Relaxed structures: Pm-3m LaB6(111) on Fm-3m PtIn2(111)

4 cells of LaB6(111) on 7 of PtIn2(111), with [01-1] along [2-31]; the film is strained by +1.8% and +1.8% in the plane and −1.1% along its normal. The learned potential PET-MAD placed the film on the substrate, for up to three pairs of terminations. DFT then relaxed up to 6 Å on each side of the interface, with the rest of the substrate held and the rest of the film rigid, and the same atoms of each slab alone.

The interface (120 B, 56 In, 20 La and 28 Pt atoms), relaxed in r2SCAN+rVV10:
224
Lattice="-2.2581 11.7332 0 -9.0322 -7.8221 0 0 0 38.4" pbc="T T F"
In -9.027 -5.214 6.772
In -6.769 -1.303 6.772
In -2.253 -1.303 6.772
In -9.027 2.608 6.772
In -4.511 2.608 6.772
In -6.769 6.519 6.772
In -2.253 6.519 6.772
Pt -6.769 -3.911 7.607
Pt -9.027 0 7.607
Pt -4.511 0 7.607
Pt -11.285 3.911 7.607
Pt -6.769 3.911 7.607
Pt -2.253 3.911 7.607
Pt -4.511 7.822 7.607
In -9.027 -2.606 8.533
In -4.511 -2.606 8.533
In -6.769 1.305 8.533
In -2.253 1.305 8.533
In -9.027 5.216 8.533
In -4.511 5.216 8.533
In -2.253 9.127 8.533
In -9.029 -7.82 10.373
In -6.771 -3.909 10.373
In -9.029 0.002 10.373
In -4.513 0.002 10.373
In -6.771 3.913 10.373
In -2.255 3.913 10.373
In -4.513 7.824 10.373
Pt -9.032 -2.607 11.29
Pt -4.516 -2.607 11.29
Pt -6.774 1.304 11.29
Pt -2.258 1.304 11.29
Pt -9.032 5.215 11.29
Pt -4.516 5.215 11.29
Pt -2.258 9.126 11.29
In -9.032 -5.215 12.212
In -6.774 -1.304 12.212
In -2.258 -1.304 12.212
In -9.032 2.607 12.212
In -4.516 2.607 12.212
In -6.774 6.518 12.212
In -2.258 6.518 12.212
In -9.032 -2.607 14.055
In -4.516 -2.607 14.055
In -6.774 1.304 14.055
In -2.258 1.304 14.055
In -9.032 5.215 14.055
In -4.516 5.215 14.055
In -2.258 9.126 14.055
Pt -2.259 6.52 14.842
Pt -9.001 -5.247 15.027
Pt -6.76 -1.358 15
Pt -2.212 -1.275 14.995
Pt -9.02 2.646 15.018
Pt -4.561 2.624 14.999
Pt -6.813 6.5 15.022
In -9.005 0.021 15.757
In -4.503 -0.01 15.813
In -2.24 3.88 15.758
In -4.543 7.822 15.751
In -6.77 -3.935 16.013
In -11.266 3.912 16.03
In -6.784 3.914 16.025
In -2.269 6.519 17.458
In -8.867 -5.243 17.833
In -6.834 -1.397 17.753
In -2.167 -1.306 17.752
In -4.579 2.688 17.754
In -9.077 2.778 17.841
In -6.923 6.396 17.833
Pt -9.073 0.167 18.407
Pt -2.113 3.844 18.407
Pt -4.662 7.702 18.399
Pt -4.525 -0.012 18.513
Pt -6.967 -3.794 19.328
In -4.47 -2.584 19.282
In -6.775 1.239 19.27
In -2.318 1.33 19.274
Pt -6.616 4.004 19.312
Pt -2.281 11.508 19.328
In -9.283 -2.268 19.376
In -4.126 5.233 19.371
In -2.455 8.743 19.382
In -9.054 5.215 19.735
B -9.161 -7.024 21.409
B -6.041 -4.22 21.41
B -6.36 -2.554 21.363
B -1.413 -0.311 21.354
B -5.827 2.847 21.353
B -7.433 3.407 21.407
B -2.604 5.589 21.419
B -1.31 6.69 21.421
B -2.915 7.253 21.42
B -4.761 -3.111 21.54
B -1.733 1.349 21.54
B -7.107 1.745 21.535
La -4.534 0 21.83
La -9.083 -4.092 21.925
La -9.999 2.012 21.928
La -5.799 5.993 21.92
B -1.949 -1.667 22.214
B -7.263 -1.413 22.221
B -4.388 3.064 22.217
B -7.804 -6.731 22.349
B -6.468 -5.543 22.346
B -3.307 -2.809 22.311
B -8.929 -0.833 22.27
B -7.574 0.333 22.308
B -2.716 2.458 22.314
B -3.054 4.212 22.265
B -8.359 4.439 22.349
B -3.876 8.337 22.267
B -2.923 -1.81 23.721
B -8.254 -1.638 23.701
B -6.902 -0.492 23.723
B -8.577 0.109 23.747
B -3.773 2.295 23.721
B -2.416 3.447 23.748
B -4.09 4.038 23.701
B -4.86 8.173 23.747
B -3.512 9.328 23.7
B -7.483 -5.764 23.779
B -9.358 4.236 23.776
B -8.047 5.435 23.777
La -5.695 -3.242 24.211
La -1.14 0.615 24.211
La -6.762 2.625 24.219
La -2.274 6.526 24.159
B -8.391 -4.696 24.691
B -8.72 -2.951 24.655
B -3.85 -0.771 24.663
B -5.539 -0.204 24.663
B -4.207 0.973 24.663
B -9.49 1.166 24.686
B -9.826 2.916 24.691
B -1.045 3.714 24.687
B -4.992 5.101 24.654
B -6.67 5.693 24.69
B -5.318 6.854 24.686
B -2.143 9.583 24.655
B -9.392 -4.873 26.118
B -8.043 -3.71 26.111
B -9.718 -3.122 26.108
B -4.866 -0.968 26.104
B -3.521 0.197 26.104
B -5.205 0.779 26.104
B -10.522 0.986 26.108
B -9.166 2.141 26.118
B -10.851 2.728 26.112
B -5.99 4.901 26.11
B -4.644 6.056 26.107
B -6.325 6.651 26.118
La -7.918 -0.648 26.586
La -3.402 3.263 26.586
La -9.047 5.218 26.586
La -4.531 9.13 26.586
B -4.981 -4.026 27.053
B -6.669 -3.456 27.053
B -5.331 -2.28 27.053
B -0.465 -0.115 27.053
B -2.152 0.455 27.053
B -0.815 1.631 27.053
B -6.11 1.841 27.053
B -7.798 2.411 27.053
B -6.46 3.586 27.053
B -1.594 5.752 27.053
B -3.282 6.322 27.053
B -1.944 7.497 27.053
B -9.169 -6.97 28.495
B -5.999 -4.225 28.494
B -4.653 -3.059 28.495
B -6.337 -2.477 28.493
B -10.298 -1.103 28.495
B -1.483 -0.314 28.494
B -1.821 1.434 28.493
B -7.128 1.641 28.494
B -5.782 2.808 28.495
B -7.466 3.39 28.493
B -2.612 5.552 28.494
B -2.95 7.301 28.493
La -9.04 -3.91 28.879
La -4.523 0.001 28.879
La -10.169 1.957 28.879
La -5.652 5.868 28.879
B -7.787 -6.703 29.453
B -6.459 -5.557 29.452
B -3.27 -2.792 29.453
B -1.943 -1.646 29.452
B -7.258 -1.41 29.45
B -8.915 -0.837 29.453
B -7.588 0.31 29.452
B -2.741 2.501 29.45
B -4.399 3.075 29.453
B -3.072 4.221 29.452
B -8.387 4.456 29.45
B -3.87 8.368 29.45
B -7.451 -5.752 30.934
B -2.935 -1.841 30.934
B -8.249 -1.598 30.93
B -6.929 -0.453 30.93
B -8.58 0.115 30.934
B -3.733 2.313 30.93
B -2.413 3.458 30.93
B -4.064 4.026 30.934
B -9.379 4.269 30.93
B -8.058 5.414 30.93
B -4.862 8.18 30.93
B -3.542 9.325 30.93
La -5.665 -3.264 31.224
La -1.149 0.647 31.224
La -6.794 2.603 31.224
La -2.278 6.514 31.224
B -8.435 -4.613 31.62
B -8.739 -3.019 31.621
B -3.919 -0.702 31.62
B -5.453 -0.171 31.616
B -4.222 0.892 31.621
B -9.564 1.253 31.62
B -9.867 2.848 31.621
B -0.937 3.74 31.616
B -5.048 5.164 31.62
B -6.582 5.696 31.616
B -5.351 6.759 31.621
B -2.066 9.607 31.616

The strained slab of Pm-3m LaB6(111) alone (120 B and 20 La atoms), relaxed in r2SCAN+rVV10:
140
Lattice="-2.2581 11.7332 0 -9.0322 -7.8221 0 0 0 24" pbc="T T F"
B -5.973 -4.166 6.954
B -4.742 -3.103 6.963
B -6.281 -2.568 6.965
B -1.457 -0.254 6.953
B -0.226 0.808 6.963
B -1.765 1.343 6.964
B -7.102 1.701 6.953
B -5.871 2.764 6.963
B -7.41 3.298 6.965
B -2.586 5.612 6.954
B -1.355 6.675 6.963
B -2.894 7.209 6.965
La -9.048 -3.915 7.376
La -4.532 -0.004 7.376
La -10.177 1.951 7.375
La -5.661 5.862 7.376
B -7.793 -6.726 7.681
B -6.463 -5.577 7.67
B -3.277 -2.815 7.681
B -1.946 -1.666 7.669
B -7.254 -1.436 7.683
B -8.922 -0.859 7.681
B -7.592 0.289 7.67
B -2.738 2.475 7.683
B -4.405 3.052 7.681
B -3.075 4.2 7.67
B -8.383 4.43 7.683
B -3.867 8.342 7.683
B -7.463 -5.754 9.137
B -2.946 -1.843 9.137
B -8.256 -1.632 9.139
B -6.916 -0.467 9.139
B -8.591 0.112 9.137
B -3.74 2.279 9.139
B -2.4 3.444 9.139
B -4.076 4.024 9.138
B -9.385 4.235 9.139
B -8.045 5.4 9.139
B -4.869 8.146 9.139
B -3.529 9.311 9.139
La -5.66 -3.277 9.724
La -1.142 0.633 9.724
La -6.787 2.59 9.724
La -2.272 6.501 9.724
B -8.374 -4.698 10.09
B -8.711 -2.949 10.091
B -3.858 -0.787 10.09
B -5.547 -0.2 10.091
B -4.195 0.962 10.091
B -9.503 1.168 10.09
B -9.84 2.918 10.091
B -1.031 3.711 10.091
B -4.987 5.079 10.09
B -6.676 5.667 10.091
B -5.324 6.829 10.091
B -2.159 9.578 10.091
B -9.387 -4.886 11.53
B -8.039 -3.727 11.533
B -9.718 -3.139 11.535
B -4.871 -0.975 11.53
B -3.522 0.185 11.533
B -5.202 0.772 11.535
B -10.516 0.981 11.53
B -9.168 2.14 11.533
B -10.847 2.728 11.535
B -6 4.892 11.53
B -4.652 6.051 11.533
B -6.331 6.639 11.535
La -7.918 -0.657 12.012
La -3.402 3.254 12.012
La -9.047 5.209 12.012
La -4.531 9.121 12.012
B -4.98 -4.035 12.48
B -6.668 -3.465 12.479
B -5.33 -2.289 12.48
B -0.464 -0.124 12.48
B -2.152 0.446 12.479
B -0.814 1.622 12.48
B -6.11 1.832 12.48
B -7.797 2.402 12.479
B -6.459 3.577 12.48
B -1.593 5.743 12.48
B -3.281 6.313 12.479
B -1.943 7.489 12.48
B -9.169 -6.979 13.922
B -5.999 -4.234 13.921
B -4.653 -3.067 13.922
B -6.336 -2.486 13.92
B -10.298 -1.112 13.922
B -1.483 -0.323 13.921
B -1.82 1.425 13.92
B -7.128 1.632 13.921
B -5.782 2.799 13.922
B -7.465 3.381 13.92
B -2.612 5.543 13.921
B -2.949 7.292 13.92
La -9.039 -3.919 14.306
La -4.523 -0.008 14.306
La -10.168 1.948 14.306
La -5.652 5.859 14.306
B -7.786 -6.712 14.88
B -6.459 -5.566 14.879
B -3.27 -2.801 14.88
B -1.943 -1.655 14.879
B -7.257 -1.419 14.877
B -8.915 -0.845 14.88
B -7.588 0.301 14.879
B -2.741 2.492 14.877
B -4.399 3.066 14.88
B -3.071 4.212 14.879
B -8.386 4.448 14.877
B -3.87 8.359 14.877
B -7.45 -5.761 16.361
B -2.934 -1.85 16.361
B -8.249 -1.607 16.357
B -6.929 -0.462 16.357
B -8.579 0.106 16.361
B -3.733 2.304 16.357
B -2.413 3.449 16.357
B -4.063 4.017 16.361
B -9.378 4.26 16.357
B -8.058 5.405 16.357
B -4.862 8.171 16.357
B -3.542 9.316 16.357
La -5.665 -3.273 16.651
La -1.149 0.638 16.651
La -6.794 2.594 16.651
La -2.278 6.505 16.651
B -8.435 -4.622 17.047
B -8.738 -3.028 17.047
B -3.919 -0.711 17.047
B -5.452 -0.18 17.043
B -4.222 0.883 17.047
B -9.564 1.244 17.047
B -9.867 2.839 17.047
B -0.936 3.731 17.043
B -5.048 5.155 17.047
B -6.582 5.687 17.043
B -5.351 6.75 17.047
B -2.065 9.598 17.043
